Relaxed surfaces of IrTiHf (I4mm)

Miller indices refer to the conventional cell with roughly a = 3.1 Å, c = 10.5 Å. A slab's termination, or an adsorbate's site, needn't be the most stable one. Unless it was free, the lattice is the bulk crystal's, which may come from another functional.

A (110) slab (7 Hf, 7 Ir and 7 Ti atoms), relaxed in r2SCAN:
21
Lattice="4.4639 0 0 -2.2319 5.1012 0 0 0 28.3916" pbc="T T F"
Hf 2.232 1.587 7.425
Ti 0 3.725 7.586
Ir 2.232 5.081 7.629
Ir 2.232 0.03 9.71
Hf 0 1.732 9.691
Ti 2.232 3.553 9.711
Ir 0 0.012 11.957
Hf 2.232 1.716 11.97
Ti 0 3.586 11.969
Ir 2.232 0.014 14.196
Hf 0 1.724 14.196
Ti 2.232 3.591 14.196
Ir 0 0.012 16.434
Hf 2.232 1.716 16.421
Ti 0 3.586 16.423
Ir 2.232 0.03 18.681
Hf 0 1.732 18.7
Ti 2.232 3.553 18.681
Ti 0 3.725 20.806
Ir 2.232 5.081 20.763
Hf 2.232 1.587 20.967

A (103) slab (7 Hf, 7 Ir and 7 Ti atoms), relaxed in r2SCAN with the first 9 atoms held:
21
Lattice="3.1564 0 0 -1.5782 6.9598 0 0 0 28.9949" pbc="T T F"
Hf 0 0.705 12.133
Ir 0 5.339 12.127
Ti 1.578 3.142 12.241
Ir 0 3.192 14.441
Hf 1.578 5.518 14.446
Ti 1.578 0.994 14.554
Ir 0 1.044 16.754
Hf 1.578 3.371 16.76
Ti 0 5.807 16.868
Hf 0 4.978 7.396
Ti 0 0.651 7.653
Ir 1.578 2.788 7.716
Ir 1.578 0.506 9.772
Hf 0 2.903 9.844
Ti 1.578 5.344 9.862
Hf 1.578 1.172 19.128
Ti 0 3.626 19.137
Ir 1.578 5.86 19.109
Ir 1.578 3.653 21.17
Hf 0 5.839 21.438
Ti 0 1.684 21.549

A (101) slab (5 Hf, 5 Ir and 5 Ti atoms), relaxed in r2SCAN with the first 5 atoms held:
15
Lattice="3.1564 0 0 -1.5782 5.3398 0 0 0 29.1188" pbc="T T F"
Ti 0 1.554 12.573
Hf 0 4.651 13.531
Ir 1.578 2.552 14.533
Ti 0 0.621 15.588
Hf 0 3.718 16.546
Hf 1.578 1.16 7.518
Ir 1.578 4.627 8.504
Ti 0 2.554 9.491
Hf 1.578 0.262 10.481
Ir 1.578 3.466 11.513
Ir 1.578 1.646 17.565
Ti 1.578 4.999 18.593
Hf 0 2.738 19.67
Ir 1.578 0.548 20.46
Ti 1.578 4.367 21.513

A (114) slab (18 Hf, 18 Ir and 18 Ti atoms), relaxed in r2SCAN with the first 24 atoms held:
54
Lattice="7.1365 0 0 -2.7921 8.4799 0 0 0 30.1169" pbc="T T F"
Hf 4.876 1.605 11.985
Hf 3.48 5.845 11.985
Ir 2.258 0.744 12.539
Ir 0.862 4.983 12.539
Ti 5.507 4.163 13.209
Ti 4.111 8.403 13.209
Hf 2.782 3.266 13.664
Hf 1.386 7.506 13.664
Ir 0.164 2.404 14.219
Ir -1.232 6.644 14.219
Ti 4.809 1.583 14.889
Ti 3.413 5.823 14.889
Hf 2.084 0.686 15.344
Hf 0.688 4.926 15.344
Ir 5.207 4.064 15.898
Ir 3.811 8.304 15.898
Ti 2.715 3.244 16.568
Ti 1.319 7.484 16.568
Hf -0.01 2.346 17.024
Hf -1.406 6.586 17.024
Ir 4.509 1.485 17.578
Ir 3.113 5.724 17.578
Ti 2.017 0.664 18.248
Ti 0.621 4.904 18.248
Ir 2.684 0.882 7.694
Ti 3.369 3.445 8.341
Ti 1.963 7.711 8.334
Hf 0.481 2.418 8.52
Hf -0.976 6.822 8.514
Ir 5.12 1.678 9.291
Ir 3.68 5.916 9.282
Ti 1.217 5.094 9.739
Ti 2.577 0.848 9.978
Hf 5.639 4.214 10.213
Hf 4.201 8.425 10.274
Ir 2.921 3.334 10.811
Ir 1.537 7.531 10.815
Ti 0.468 2.513 11.48
Ti -0.915 6.739 11.491
Hf 4.993 4.002 18.733
Hf 3.603 8.225 18.712
Ir 2.389 3.137 19.266
Ir 1.068 7.401 19.338
Ti -0.152 2.298 19.869
Ti -1.527 6.541 19.958
Hf 2.91 5.587 20.434
Hf 4.274 1.5 20.525
Ir 1.749 0.552 20.773
Ir 0.389 4.842 20.799
Ti 3.821 8.326 21.582
Ti 5.398 4.079 21.658
Hf 0.588 7.271 21.942
Hf 1.207 2.707 22.22
Ir 5.795 1.885 22.674
